Relaxed structures: R-3m Cs2O(0001) on Fd-3m C(110)

6 cells of Cs2O(0001) on 10 of C(110), with [2-1-10] along [3-32]; the film is strained by +0.9% and −1.1% in the plane and +0.2% along its normal. The learned potential PET-MAD placed the film on the substrate, for up to three pairs of terminations. DFT then relaxed up to 6 Å on each side of the interface, with the rest of the substrate held and the rest of the film rigid, and the same atoms of each slab alone.

The interface (220 C, 36 Cs, 20 H and 18 O atoms), relaxed in r2SCAN+rVV10:
294
Lattice="-7.5494 3.5588 0 -2.5165 -10.6764 0 0 0 46.08" pbc="T T F"
H -5.034 -9.48 7.005
H -2.518 -9.48 7.005
H -8.808 -7.426 7.006
H -6.292 -7.426 7.006
H -3.775 -7.426 7.006
H -7.551 -5.921 7.005
H -5.034 -5.921 7.005
H -2.518 -5.921 7.005
H -8.808 -3.867 7.006
H -6.292 -3.867 7.006
H -3.775 -3.867 7.006
H -1.259 -3.867 7.006
H -7.551 -2.362 7.005
H -5.034 -2.362 7.005
H -2.518 -2.362 7.005
H -6.292 -0.309 7.006
H -3.775 -0.309 7.006
H -1.259 -0.309 7.006
H -7.551 1.197 7.005
H -5.034 1.197 7.005
C -5.033 -8.879 7.917
C -2.517 -8.879 7.917
C -6.291 -8.026 7.917
C -3.775 -8.026 7.917
C -7.55 -5.32 7.917
C -5.033 -5.32 7.917
C -2.517 -5.32 7.917
C -8.808 -4.467 7.917
C -6.291 -4.467 7.917
C -3.775 -4.467 7.917
C -1.258 -4.468 7.917
C -7.55 -1.761 7.917
C -5.033 -1.761 7.917
C -2.517 -1.761 7.917
C -6.291 -0.909 7.917
C -3.775 -0.909 7.917
C -1.258 -0.909 7.917
C -7.55 1.797 7.917
C -5.033 1.797 7.917
C -6.291 2.65 7.917
C -2.517 -9.791 9.145
C -8.808 -7.115 9.145
C -6.292 -7.115 9.145
C -3.775 -7.115 9.145
C -7.55 -6.232 9.145
C -5.033 -6.232 9.145
C -2.517 -6.232 9.145
C -8.808 -3.556 9.145
C -6.292 -3.556 9.145
C -3.775 -3.556 9.145
C -1.259 -3.556 9.145
C -7.55 -2.673 9.145
C -5.033 -2.673 9.145
C -2.517 -2.673 9.145
C -6.292 0.003 9.145
C -3.775 0.003 9.145
C -1.259 0.003 9.145
C -7.55 0.886 9.145
C -5.033 0.886 9.145
C -2.517 0.886 9.145
C -5.033 -8.898 10.401
C -2.516 -8.898 10.401
C -6.292 -8.008 10.401
C -3.775 -8.008 10.401
C -7.549 -5.339 10.401
C -5.033 -5.339 10.401
C -2.516 -5.339 10.401
C -8.808 -4.449 10.401
C -6.292 -4.449 10.401
C -3.775 -4.449 10.401
C -1.259 -4.449 10.401
C -7.549 -1.78 10.401
C -5.033 -1.78 10.401
C -2.516 -1.78 10.401
C -6.292 -0.89 10.401
C -3.775 -0.89 10.401
C -1.259 -0.89 10.401
C -7.549 1.778 10.401
C -5.033 1.778 10.401
C -6.292 2.669 10.401
C -2.516 -9.787 11.656
C -8.808 -7.118 11.656
C -6.291 -7.118 11.656
C -3.775 -7.118 11.656
C -7.549 -6.228 11.656
C -5.033 -6.228 11.656
C -2.516 -6.228 11.656
C -8.808 -3.559 11.656
C -6.291 -3.559 11.656
C -3.775 -3.559 11.656
C -1.258 -3.559 11.656
C -7.549 -2.669 11.656
C -5.033 -2.669 11.656
C -2.516 -2.669 11.656
C -6.291 0 11.656
C -3.775 0 11.656
C -1.258 0 11.656
C -7.549 0.89 11.656
C -5.033 0.89 11.656
C -2.516 0.89 11.656
C -5.033 -8.897 12.914
C -2.517 -8.897 12.914
C -6.291 -8.007 12.914
C -3.775 -8.007 12.914
C -7.549 -5.338 12.914
C -5.033 -5.338 12.914
C -2.516 -5.338 12.914
C -8.808 -4.448 12.914
C -6.291 -4.448 12.914
C -3.775 -4.449 12.914
C -1.258 -4.449 12.914
C -7.549 -1.779 12.914
C -5.033 -1.779 12.914
C -2.516 -1.779 12.914
C -6.291 -0.89 12.914
C -3.775 -0.89 12.914
C -1.258 -0.89 12.914
C -7.549 1.779 12.914
C -5.033 1.779 12.914
C -6.291 2.669 12.914
C -2.516 -9.787 14.172
C -8.808 -7.118 14.172
C -6.291 -7.118 14.172
C -3.775 -7.118 14.172
C -7.549 -6.228 14.172
C -5.033 -6.228 14.172
C -2.516 -6.228 14.172
C -8.808 -3.559 14.172
C -6.291 -3.559 14.172
C -3.775 -3.559 14.172
C -1.258 -3.559 14.172
C -7.549 -2.669 14.172
C -5.033 -2.669 14.172
C -2.516 -2.669 14.172
C -6.291 0 14.172
C -3.775 0 14.172
C -1.258 0 14.172
C -7.549 0.89 14.172
C -5.033 0.89 14.172
C -2.516 0.89 14.172
C -5.033 -8.897 15.43
C -2.517 -8.897 15.43
C -6.291 -8.007 15.43
C -3.775 -8.007 15.43
C -7.549 -5.338 15.43
C -5.033 -5.338 15.43
C -2.516 -5.338 15.43
C -8.808 -4.448 15.43
C -6.291 -4.448 15.43
C -3.775 -4.449 15.43
C -1.258 -4.449 15.43
C -7.549 -1.779 15.43
C -5.033 -1.779 15.43
C -2.516 -1.779 15.43
C -6.291 -0.89 15.43
C -3.775 -0.89 15.43
C -1.258 -0.89 15.43
C -7.549 1.779 15.43
C -5.033 1.779 15.43
C -6.291 2.669 15.43
C -2.516 -9.787 16.688
C -8.808 -7.118 16.688
C -6.291 -7.118 16.688
C -3.775 -7.118 16.688
C -7.549 -6.228 16.688
C -5.033 -6.228 16.688
C -2.516 -6.228 16.688
C -8.808 -3.559 16.688
C -6.291 -3.559 16.688
C -3.775 -3.559 16.688
C -1.258 -3.559 16.688
C -7.549 -2.669 16.688
C -5.033 -2.669 16.688
C -2.516 -2.669 16.688
C -6.291 0 16.688
C -3.775 0 16.688
C -1.258 0 16.688
C -7.549 0.89 16.688
C -5.033 0.89 16.688
C -2.516 0.89 16.688
C -5.029 -8.895 17.942
C -2.518 -8.897 17.945
C -6.288 -8.012 17.942
C -3.773 -8.009 17.943
C -7.547 -5.336 17.944
C -5.03 -5.335 17.944
C -2.514 -5.336 17.942
C -8.808 -4.456 17.94
C -6.289 -4.453 17.942
C -3.771 -4.452 17.943
C -1.258 -4.448 17.944
C -7.55 -1.774 17.942
C -5.033 -1.776 17.943
C -2.519 -1.777 17.943
C -6.29 -0.892 17.945
C -3.776 -0.891 17.945
C -1.261 -0.891 17.944
C -7.552 1.783 17.942
C -5.035 1.786 17.942
C -6.295 2.668 17.945
C -2.513 -9.823 19.233
C -8.802 -7.085 19.233
C -6.286 -7.086 19.23
C -3.769 -7.086 19.233
C -7.543 -6.262 19.232
C -5.027 -6.262 19.231
C -2.512 -6.261 19.229
C -8.804 -3.528 19.227
C -6.295 -3.528 19.232
C -3.779 -3.524 19.23
C -1.258 -3.52 19.23
C -7.55 -2.699 19.231
C -5.038 -2.701 19.233
C -2.519 -2.703 19.229
C -6.29 0.036 19.234
C -3.776 0.033 19.234
C -1.258 0.036 19.23
C -7.548 0.859 19.232
C -5.032 0.858 19.229
C -2.518 0.855 19.228
C -5.031 -8.799 20.299
C -2.513 -8.793 20.299
C -6.289 -8.113 20.298
C -3.773 -8.114 20.299
C -7.547 -5.235 20.301
C -5.028 -5.24 20.306
C -2.515 -5.231 20.292
C -6.288 -4.557 20.299
C -8.805 -4.549 20.3
C -3.774 -4.548 20.304
C -1.258 -4.545 20.295
C -7.551 -1.675 20.306
C -5.034 -1.676 20.305
C -2.517 -1.678 20.294
C -6.293 -0.992 20.303
C -3.775 -0.994 20.304
C -1.259 -0.993 20.293
C -7.549 1.885 20.305
C -5.032 1.884 20.299
C -6.291 2.569 20.306
Cs -5.483 -3.361 23.442
Cs -5.942 0.703 23.45
Cs -5.078 -7.495 23.524
Cs -8.858 -5.869 23.524
Cs -1.743 -5.266 23.596
Cs -2.179 -1.004 23.597
O -2.713 -7.406 25.248
O -6.485 -5.547 25.17
O -3.142 -3.209 25.213
O -6.901 -1.44 25.193
O -3.573 0.979 25.192
O -7.319 2.683 25.225
Cs -3.692 -9.543 26.6
Cs -7.451 -7.757 26.577
Cs -4.125 -5.369 26.587
Cs -7.852 -3.623 26.588
Cs -0.741 -3.029 26.589
Cs -4.542 -1.222 26.579
Cs -2.726 -7.343 29.93
Cs -6.501 -5.564 29.93
Cs -3.145 -3.191 29.93
Cs -6.92 -1.412 29.93
Cs -3.565 0.961 29.93
Cs -7.339 2.74 29.93
O -3.705 -9.518 31.451
O -7.479 -7.739 31.451
O -4.124 -5.366 31.451
O -7.899 -3.587 31.451
O -0.769 -2.994 31.451
O -4.543 -1.214 31.451
Cs -5.103 -7.541 32.971
Cs -8.877 -5.761 32.971
Cs -1.747 -5.168 32.971
Cs -5.522 -3.389 32.971
Cs -2.167 -1.016 32.971
Cs -5.941 0.763 32.971
Cs -3.694 -9.508 36.364
Cs -7.469 -7.728 36.364
Cs -4.114 -5.356 36.364
Cs -7.888 -3.576 36.364
Cs -0.759 -2.983 36.364
Cs -4.533 -1.204 36.364
O -5.1 -7.538 37.841
O -8.875 -5.759 37.841
O -1.745 -5.166 37.841
O -5.52 -3.386 37.841
O -2.164 -1.014 37.841
O -5.939 0.766 37.841
Cs -2.725 -7.341 39.389
Cs -6.499 -5.561 39.389
Cs -3.144 -3.189 39.389
Cs -6.919 -1.41 39.389
Cs -3.563 0.963 39.389
Cs -7.338 2.742 39.389

The slab of Fd-3m C(110) alone (220 C and 20 H atoms), relaxed in r2SCAN+rVV10:
240
Lattice="-7.5494 3.5588 0 -2.5165 -10.6764 0 0 0 26.88" pbc="T T F"
H -5.034 -9.48 6.79
H -2.518 -9.48 6.79
H -8.808 -7.426 6.791
H -6.292 -7.426 6.791
H -3.775 -7.426 6.791
H -7.551 -5.921 6.79
H -5.034 -5.921 6.79
H -2.518 -5.921 6.79
H -8.808 -3.867 6.791
H -6.292 -3.867 6.791
H -3.775 -3.867 6.791
H -1.259 -3.867 6.791
H -7.551 -2.362 6.79
H -5.034 -2.362 6.79
H -2.518 -2.362 6.79
H -6.292 -0.309 6.791
H -3.775 -0.309 6.791
H -1.259 -0.309 6.791
H -7.551 1.197 6.79
H -5.034 1.197 6.79
C -5.033 -8.879 7.702
C -2.517 -8.879 7.702
C -6.291 -8.026 7.702
C -3.775 -8.026 7.702
C -7.55 -5.32 7.702
C -5.033 -5.32 7.702
C -2.517 -5.32 7.702
C -8.808 -4.467 7.702
C -6.291 -4.467 7.702
C -3.775 -4.467 7.702
C -1.258 -4.468 7.702
C -7.55 -1.761 7.702
C -5.033 -1.761 7.702
C -2.517 -1.761 7.702
C -6.291 -0.909 7.702
C -3.775 -0.909 7.702
C -1.258 -0.909 7.702
C -7.55 1.797 7.702
C -5.033 1.797 7.702
C -6.291 2.65 7.702
C -2.517 -9.791 8.931
C -8.808 -7.115 8.93
C -6.292 -7.115 8.93
C -3.775 -7.115 8.93
C -7.55 -6.232 8.931
C -5.033 -6.232 8.931
C -2.517 -6.232 8.931
C -8.808 -3.556 8.93
C -6.292 -3.556 8.93
C -3.775 -3.556 8.93
C -1.259 -3.556 8.93
C -7.55 -2.673 8.931
C -5.033 -2.673 8.931
C -2.517 -2.673 8.931
C -6.292 0.003 8.93
C -3.775 0.003 8.93
C -1.259 0.003 8.93
C -7.55 0.886 8.931
C -5.033 0.886 8.931
C -2.517 0.886 8.931
C -5.033 -8.898 10.187
C -2.516 -8.898 10.187
C -6.292 -8.008 10.186
C -3.775 -8.008 10.186
C -7.549 -5.339 10.187
C -5.033 -5.339 10.187
C -2.516 -5.339 10.187
C -8.808 -4.449 10.186
C -6.292 -4.449 10.186
C -3.775 -4.449 10.186
C -1.259 -4.449 10.186
C -7.549 -1.78 10.187
C -5.033 -1.78 10.187
C -2.516 -1.78 10.187
C -6.292 -0.89 10.186
C -3.775 -0.89 10.186
C -1.259 -0.89 10.186
C -7.549 1.778 10.187
C -5.033 1.778 10.187
C -6.292 2.669 10.186
C -2.516 -9.787 11.441
C -8.808 -7.118 11.441
C -6.291 -7.118 11.441
C -3.775 -7.118 11.441
C -7.549 -6.228 11.441
C -5.033 -6.228 11.441
C -2.516 -6.228 11.441
C -8.808 -3.559 11.441
C -6.291 -3.559 11.441
C -3.775 -3.559 11.441
C -1.258 -3.559 11.441
C -7.549 -2.669 11.441
C -5.033 -2.669 11.441
C -2.516 -2.669 11.441
C -6.291 0 11.441
C -3.775 0 11.441
C -1.258 0 11.441
C -7.549 0.89 11.441
C -5.033 0.89 11.441
C -2.516 0.89 11.441
C -5.033 -8.897 12.699
C -2.517 -8.897 12.699
C -6.291 -8.007 12.699
C -3.775 -8.007 12.699
C -7.549 -5.338 12.699
C -5.033 -5.338 12.699
C -2.516 -5.338 12.699
C -8.808 -4.448 12.699
C -6.291 -4.448 12.699
C -3.775 -4.449 12.699
C -1.258 -4.449 12.699
C -7.549 -1.779 12.699
C -5.033 -1.779 12.699
C -2.516 -1.779 12.699
C -6.291 -0.89 12.699
C -3.775 -0.89 12.699
C -1.258 -0.89 12.699
C -7.549 1.779 12.699
C -5.033 1.779 12.699
C -6.291 2.669 12.699
C -2.516 -9.787 13.957
C -8.808 -7.118 13.957
C -6.291 -7.118 13.957
C -3.775 -7.118 13.957
C -7.549 -6.228 13.957
C -5.033 -6.228 13.957
C -2.516 -6.228 13.957
C -8.808 -3.559 13.957
C -6.291 -3.559 13.957
C -3.775 -3.559 13.957
C -1.258 -3.559 13.957
C -7.549 -2.669 13.957
C -5.033 -2.669 13.957
C -2.516 -2.669 13.957
C -6.291 0 13.957
C -3.775 0 13.957
C -1.258 0 13.957
C -7.549 0.89 13.957
C -5.033 0.89 13.957
C -2.516 0.89 13.957
C -5.033 -8.897 15.216
C -2.517 -8.897 15.216
C -6.291 -8.007 15.216
C -3.775 -8.007 15.216
C -7.549 -5.338 15.216
C -5.033 -5.338 15.216
C -2.516 -5.338 15.216
C -8.808 -4.448 15.216
C -6.291 -4.448 15.216
C -3.775 -4.449 15.216
C -1.258 -4.449 15.216
C -7.549 -1.779 15.216
C -5.033 -1.779 15.216
C -2.516 -1.779 15.216
C -6.291 -0.89 15.216
C -3.775 -0.89 15.216
C -1.258 -0.89 15.216
C -7.549 1.779 15.216
C -5.033 1.779 15.216
C -6.291 2.669 15.216
C -2.516 -9.787 16.474
C -8.808 -7.118 16.474
C -6.291 -7.118 16.474
C -3.775 -7.118 16.474
C -7.549 -6.228 16.474
C -5.033 -6.228 16.474
C -2.516 -6.228 16.474
C -8.808 -3.559 16.474
C -6.291 -3.559 16.474
C -3.775 -3.559 16.474
C -1.258 -3.559 16.474
C -7.549 -2.669 16.474
C -5.033 -2.669 16.474
C -2.516 -2.669 16.474
C -6.291 0 16.474
C -3.775 0 16.474
C -1.258 0 16.474
C -7.549 0.89 16.474
C -5.033 0.89 16.474
C -2.516 0.89 16.474
C -5.034 -8.893 17.727
C -2.515 -8.894 17.728
C -6.293 -8.01 17.728
C -3.774 -8.011 17.727
C -7.547 -5.336 17.727
C -5.034 -5.336 17.727
C -2.517 -5.334 17.727
C -8.806 -4.452 17.727
C -3.776 -4.452 17.727
C -6.29 -4.45 17.728
C -1.259 -4.45 17.729
C -7.55 -1.776 17.727
C -5.032 -1.777 17.728
C -2.516 -1.776 17.727
C -6.29 -0.893 17.727
C -3.774 -0.892 17.727
C -1.258 -0.892 17.728
C -7.55 1.781 17.727
C -5.034 1.782 17.729
C -6.293 2.666 17.727
C -2.516 -9.823 19.02
C -8.806 -7.084 19.021
C -6.292 -7.083 19.022
C -3.775 -7.082 19.02
C -7.55 -6.261 19.022
C -5.034 -6.262 19.022
C -2.516 -6.263 19.02
C -8.808 -3.526 19.022
C -6.292 -3.523 19.022
C -3.775 -3.524 19.02
C -1.259 -3.524 19.023
C -7.551 -2.704 19.021
C -5.034 -2.703 19.022
C -2.517 -2.703 19.02
C -6.292 0.035 19.02
C -3.775 0.034 19.021
C -1.259 0.035 19.021
C -7.55 0.855 19.022
C -5.033 0.855 19.023
C -2.518 0.856 19.021
C -5.036 -8.791 20.078
C -2.517 -8.792 20.077
C -6.294 -8.111 20.08
C -3.776 -8.114 20.076
C -7.552 -5.234 20.081
C -5.036 -5.23 20.078
C -2.518 -5.233 20.078
C -8.809 -4.554 20.08
C -6.295 -4.553 20.079
C -3.776 -4.555 20.077
C -1.26 -4.554 20.08
C -7.552 -1.675 20.079
C -5.034 -1.673 20.078
C -2.518 -1.675 20.079
C -6.294 -0.996 20.077
C -3.775 -0.995 20.079
C -1.26 -0.996 20.078
C -7.55 1.886 20.078
C -5.034 1.883 20.081
C -6.291 2.563 20.079

The strained slab of R-3m Cs2O(0001) alone (36 Cs and 18 O atoms), relaxed in r2SCAN+rVV10:
54
Lattice="-7.5494 3.5588 0 -2.5165 -10.6764 0 0 0 28.8" pbc="T T F"
Cs -5.096 -7.58 6.484
Cs -8.882 -5.789 6.487
Cs -1.753 -5.203 6.482
Cs -5.518 -3.426 6.478
Cs -2.164 -1.053 6.481
Cs -5.942 0.735 6.479
O -2.727 -7.374 8.009
O -6.501 -5.6 7.989
O -3.145 -3.224 7.997
O -6.922 -1.446 7.982
O -3.565 0.925 7.992
O -7.341 2.709 7.998
Cs -3.707 -9.558 9.507
Cs -7.477 -7.775 9.499
Cs -4.128 -5.4 9.505
Cs -7.892 -3.622 9.499
Cs -0.767 -3.035 9.499
Cs -4.545 -1.25 9.496
Cs -2.75 -7.359 12.826
Cs -6.524 -5.58 12.826
Cs -3.169 -3.207 12.826
Cs -6.944 -1.428 12.826
Cs -3.589 0.945 12.826
Cs -7.363 2.724 12.826
O -3.728 -9.534 14.346
O -7.503 -7.755 14.346
O -4.148 -5.382 14.346
O -7.923 -3.603 14.346
O -0.792 -3.009 14.346
O -4.567 -1.23 14.346
Cs -5.126 -7.557 15.867
Cs -8.901 -5.777 15.867
Cs -1.771 -5.184 15.867
Cs -5.546 -3.405 15.867
Cs -2.19 -1.032 15.867
Cs -5.965 0.747 15.867
Cs -3.718 -9.524 19.26
Cs -7.493 -7.744 19.26
Cs -4.138 -5.372 19.26
Cs -7.912 -3.592 19.26
Cs -0.782 -2.999 19.26
Cs -4.557 -1.22 19.26
O -5.124 -7.554 20.736
O -8.899 -5.775 20.736
O -1.769 -5.182 20.736
O -5.543 -3.402 20.736
O -2.188 -1.03 20.736
O -5.963 0.75 20.736
Cs -2.748 -7.357 22.285
Cs -6.523 -5.577 22.285
Cs -3.168 -3.205 22.285
Cs -6.942 -1.425 22.285
Cs -3.587 0.947 22.285
Cs -7.362 2.727 22.285
